Relaxed point defects in Ta4NC3 (P63/mmc)

Each is one defect in a periodic cell, named by the atoms that it adds and removes. Nearby atoms may have rearranged, and its site needn't be the most stable one. Unless it was free, the lattice is the bulk crystal's, which may come from another functional.

Cu in place of one Ta atom (C42CuN14Ta55), relaxed in r2SCAN:
112
Lattice="7.7035 -2.6686 0 -1.5407 8.0057 0 -16.9476 2.6686 21.4621" pbc="T T T"
C 3.079 0.004 0.01
C 0.002 5.334 0.01
C 3.087 5.341 0.011
Cu 0.007 1.779 0.944
Ta -1.515 4.411 1.347
Ta 4.669 -0.899 1.367
Ta 3.04 1.777 1.351
Ta 1.511 4.417 1.368
Ta 4.644 4.487 1.351
Ta -0.01 7.16 1.367
C -1.538 0.89 2.622
C 1.541 0.894 2.622
C 4.626 0.893 2.623
C -0.001 3.559 2.622
C 3.083 3.556 2.623
C -1.543 6.23 2.623
C 1.542 6.229 2.624
Ta -0.002 0.018 3.893
Ta 3.103 -0.007 3.927
Ta -1.525 2.665 3.891
Ta 1.528 2.66 3.892
Ta -3.081 5.339 3.908
Ta 3.063 5.324 3.927
Ta -0.003 5.363 3.927
N 3.081 -1.777 5.38
N -1.546 0.886 5.362
N 1.548 0.888 5.362
N -3.072 3.558 5.372
N 0 3.567 5.362
N -4.628 6.221 5.372
N -1.544 6.237 5.371
Ta -0.001 0.001 6.806
Ta -4.62 2.669 6.814
Ta -1.538 2.67 6.805
Ta -6.164 5.336 6.805
Ta -3.081 5.337 6.809
Ta -0.002 5.339 6.814
Ta -4.622 8.003 6.814
C -4.621 0.889 8.116
C -1.54 0.89 8.111
C -6.162 3.559 8.111
C -3.078 3.559 8.114
C 0.001 3.558 8.11
C -4.622 6.225 8.113
C -1.541 6.229 8.113
Ta -6.161 1.782 9.412
Ta -3.08 1.778 9.411
Ta -7.702 4.447 9.406
Ta -4.619 4.448 9.411
Ta -1.539 4.449 9.41
Ta -6.163 7.116 9.411
Ta -3.08 7.116 9.412
C -3.079 0.002 10.735
C -7.701 2.671 10.734
C -4.62 2.669 10.734
C -9.24 5.337 10.733
C -6.162 5.338 10.734
C -3.079 5.338 10.733
C -7.701 8.006 10.735
Ta -7.702 0.89 12.056
Ta -4.62 0.893 12.055
Ta -9.241 3.559 12.059
Ta -6.158 3.56 12.056
Ta -3.079 3.56 12.054
Ta -7.699 6.229 12.06
Ta -4.618 6.229 12.057
C -9.24 1.781 13.359
C -6.16 1.781 13.358
C -10.781 4.448 13.357
C -7.699 4.449 13.357
C -4.618 4.45 13.358
C -9.242 7.118 13.358
C -6.158 7.119 13.357
Ta -6.158 0.001 14.659
Ta -10.779 2.67 14.659
Ta -7.698 2.671 14.659
Ta -4.617 2.671 14.656
Ta -9.24 5.339 14.659
Ta -6.158 5.34 14.659
Ta -10.781 8.008 14.659
N -9.239 1.78 16.107
N -6.158 1.779 16.104
N -10.78 4.449 16.105
N -7.695 4.449 16.104
N -12.322 7.117 16.105
N -9.24 7.114 16.105
N -13.864 9.788 16.104
Ta -12.322 5.337 17.549
Ta -13.863 2.666 17.556
Ta -10.783 2.667 17.562
Ta -7.7 2.673 17.562
Ta -9.236 5.338 17.556
Ta -13.863 8.009 17.556
Ta -10.778 8.005 17.562
C -10.783 4.431 18.847
C -13.879 4.458 18.846
C -12.307 7.126 18.846
C -12.323 1.781 18.855
C -9.241 1.78 18.853
C -15.404 7.117 18.855
C -9.242 7.117 18.855
Ta -12.356 3.571 20.107
Ta -10.777 6.197 20.107
Ta -13.839 6.251 20.108
Ta -15.405 8.896 20.149
Ta -10.772 0.904 20.162
Ta -9.241 3.544 20.16
Ta -15.42 3.564 20.157
C -10.837 2.7 21.431
C -15.351 5.371 21.43
C -10.782 7.945 21.431
C -12.324 5.34 21.458

Cu in place of one C atom (C41CuN14Ta56), relaxed in r2SCAN:
112
Lattice="7.7035 -2.6686 0 -1.5407 8.0057 0 -16.9476 2.6686 21.4621" pbc="T T T"
Cu 0 0 0
C 3.08 -0.004 0.005
C 6.167 0.002 0.005
C 4.619 2.672 0.005
Ta 4.655 -0.897 1.313
Ta 3.06 1.753 1.313
Ta 1.541 4.448 1.298
Ta -1.55 4.479 1.313
Ta -0.008 1.879 1.431
Ta 4.54 4.389 1.432
Ta 0.092 7.074 1.431
C 4.621 0.89 2.625
C -1.544 0.889 2.654
C 1.54 0.893 2.655
C 3.054 3.543 2.658
C 0 3.589 2.658
C -1.539 6.225 2.654
C 1.566 6.211 2.659
Ta -0.001 0.001 3.93
Ta 3.09 0.007 3.946
Ta -1.553 2.675 3.945
Ta 1.541 2.666 3.948
Ta -3.083 5.325 3.945
Ta -0.005 5.337 3.947
Ta 3.081 5.341 3.947
N 3.075 -1.775 5.391
N -1.546 0.894 5.392
N 1.545 0.889 5.392
N -3.085 3.558 5.388
N -0.003 3.553 5.391
N -4.619 6.229 5.392
N -1.547 6.221 5.392
Ta -0.003 0 6.821
Ta -4.627 2.668 6.829
Ta -1.542 2.667 6.829
Ta -6.164 5.336 6.83
Ta -3.084 5.337 6.829
Ta -0.003 5.335 6.83
Ta -4.625 8.006 6.83
C -4.624 0.889 8.123
C -1.542 0.888 8.123
C -6.166 3.557 8.122
C -3.083 3.557 8.122
C -0.002 3.557 8.123
C -4.623 6.227 8.123
C -1.541 6.228 8.122
Ta -6.163 1.778 9.414
Ta -3.083 1.78 9.416
Ta -7.705 4.448 9.415
Ta -4.623 4.447 9.416
Ta -1.543 4.446 9.414
Ta -6.165 7.115 9.413
Ta -3.083 7.115 9.413
C -3.081 0 10.731
C -7.704 2.668 10.731
C -4.622 2.668 10.732
C -9.244 5.337 10.731
C -6.163 5.337 10.73
C -3.081 5.338 10.731
C -7.704 8.006 10.731
Ta -7.702 0.891 12.049
Ta -4.62 0.89 12.049
Ta -9.241 3.56 12.048
Ta -6.162 3.559 12.046
Ta -3.08 3.557 12.047
Ta -7.702 6.226 12.046
Ta -4.622 6.227 12.049
C -9.244 1.778 13.34
C -6.162 1.779 13.339
C -10.783 4.449 13.34
C -7.702 4.449 13.34
C -4.619 4.448 13.34
C -9.243 7.117 13.339
C -6.161 7.116 13.339
Ta -6.159 -0.001 14.632
Ta -10.782 2.67 14.632
Ta -7.701 2.669 14.633
Ta -4.621 2.67 14.632
Ta -9.243 5.339 14.633
Ta -6.158 5.337 14.633
Ta -10.782 8.006 14.641
N -9.238 1.785 16.07
N -6.166 1.777 16.07
N -7.7 4.448 16.075
N -10.781 4.453 16.071
N -12.329 7.116 16.07
N -9.239 7.111 16.07
N -13.86 9.781 16.071
Ta -13.866 2.665 17.515
Ta -10.78 2.669 17.515
Ta -7.702 2.68 17.517
Ta -12.325 5.339 17.515
Ta -9.232 5.331 17.517
Ta -13.875 7.998 17.517
Ta -10.784 8.005 17.532
C -12.351 1.794 18.803
C -9.246 1.781 18.808
C -10.785 4.417 18.804
C -13.839 4.463 18.804
C -15.406 7.116 18.837
C -12.325 7.113 18.807
C -9.241 7.117 18.808
Ta -10.877 0.932 20.031
Ta -15.325 3.616 20.03
Ta -10.777 6.126 20.031
Ta -9.235 3.527 20.149
Ta -13.845 6.252 20.149
Ta -15.44 8.902 20.149
Ta -12.326 3.558 20.164
C -15.404 5.333 21.457
C -16.952 8.004 21.457
C -13.865 8.01 21.458

Cu in place of one N atom (C42CuN13Ta56), relaxed in r2SCAN:
112
Lattice="7.7035 -2.6686 0 -1.5407 8.0057 0 -16.9476 2.6686 21.4621" pbc="T T T"
C -0.001 -0.001 0.02
C 3.081 -0.008 0.012
C 6.169 0.003 0.013
C 1.536 2.666 0.016
C 4.614 2.672 0.012
C 0 5.34 0.015
C 3.084 5.334 0.016
Ta 4.621 -0.897 1.332
Ta 0.004 1.78 1.339
Ta 3.078 1.778 1.333
Ta -1.537 4.447 1.333
Ta 1.539 4.447 1.33
Ta 4.616 4.448 1.34
Ta 0 7.111 1.338
C -1.541 0.889 2.625
C 1.54 0.887 2.625
C 4.621 0.889 2.622
C -0.003 3.559 2.626
C 3.08 3.555 2.625
C -1.544 6.226 2.625
C 1.541 6.227 2.626
Ta -0.001 0 3.919
Ta 3.081 0 3.918
Ta -1.543 2.669 3.92
Ta 1.538 2.669 3.918
Ta -3.082 5.336 3.92
Ta -0.002 5.339 3.919
Ta 3.079 5.336 3.918
N 3.081 -1.779 5.367
N -1.542 0.889 5.365
N 1.54 0.892 5.366
N -3.082 3.557 5.364
N -0.001 3.557 5.366
N -4.625 6.227 5.365
N -1.541 6.226 5.366
Ta -0.001 0 6.811
Ta -4.623 2.669 6.812
Ta -1.542 2.668 6.813
Ta -6.163 5.337 6.811
Ta -3.083 5.338 6.813
Ta 0 5.338 6.812
Ta -4.625 8.006 6.811
C -4.623 0.891 8.109
C -1.541 0.891 8.104
C -6.163 3.556 8.104
C -3.083 3.559 8.106
C 0.001 3.56 8.106
C -4.621 6.228 8.106
C -1.54 6.226 8.106
Ta -6.166 1.782 9.399
Ta -3.077 1.78 9.397
Ta -7.702 4.448 9.401
Ta -4.624 4.45 9.393
Ta -1.541 4.444 9.392
Ta -6.163 7.113 9.398
Ta -3.078 7.12 9.393
C -3.073 0.006 10.719
C -7.705 2.669 10.716
C -4.629 2.673 10.718
C -1.538 2.673 10.714
C -6.159 5.335 10.715
C -3.079 5.339 10.71
C -7.702 7.998 10.719
Ta -7.699 0.885 12.045
Ta -4.619 0.891 12.05
Ta -3.086 3.562 12.044
Ta -4.616 6.233 12.045
Ta -9.221 3.572 12.056
Ta -6.182 3.572 12.058
Ta -7.702 6.205 12.056
C -9.265 1.773 13.32
C -6.137 1.76 13.33
C -10.812 4.441 13.331
C -4.603 4.433 13.32
C -9.238 7.139 13.32
C -6.154 7.148 13.331
C -7.702 4.448 13.426
Ta -6.149 -0.01 14.645
Ta -7.702 2.548 14.578
Ta -10.778 2.685 14.645
Ta -4.633 2.665 14.644
Ta -9.344 5.397 14.579
Ta -6.057 5.4 14.579
Ta -10.783 8.005 14.646
N -9.234 1.726 16.097
N -6.166 1.704 16.098
Cu -7.701 4.445 16.095
N -10.846 4.486 16.098
N -12.285 7.15 16.096
N -9.293 7.133 16.098
N -13.801 9.819 16.096
Ta -13.857 2.656 17.549
Ta -10.781 2.682 17.549
Ta -12.34 5.333 17.549
Ta -10.786 8.004 17.547
Ta -7.703 2.548 17.614
Ta -9.345 5.396 17.613
Ta -13.764 8.065 17.614
C -15.407 7.116 18.77
C -12.319 1.808 18.863
C -9.267 1.771 18.873
C -13.844 4.427 18.863
C -10.815 4.438 18.862
C -12.31 7.1 18.873
C -9.24 7.138 18.874
Ta -10.781 0.893 20.148
Ta -15.407 3.552 20.146
Ta -12.328 3.557 20.142
Ta -9.226 3.571 20.137
Ta -13.888 6.24 20.138
Ta -10.792 6.228 20.145
Ta -15.408 8.872 20.139
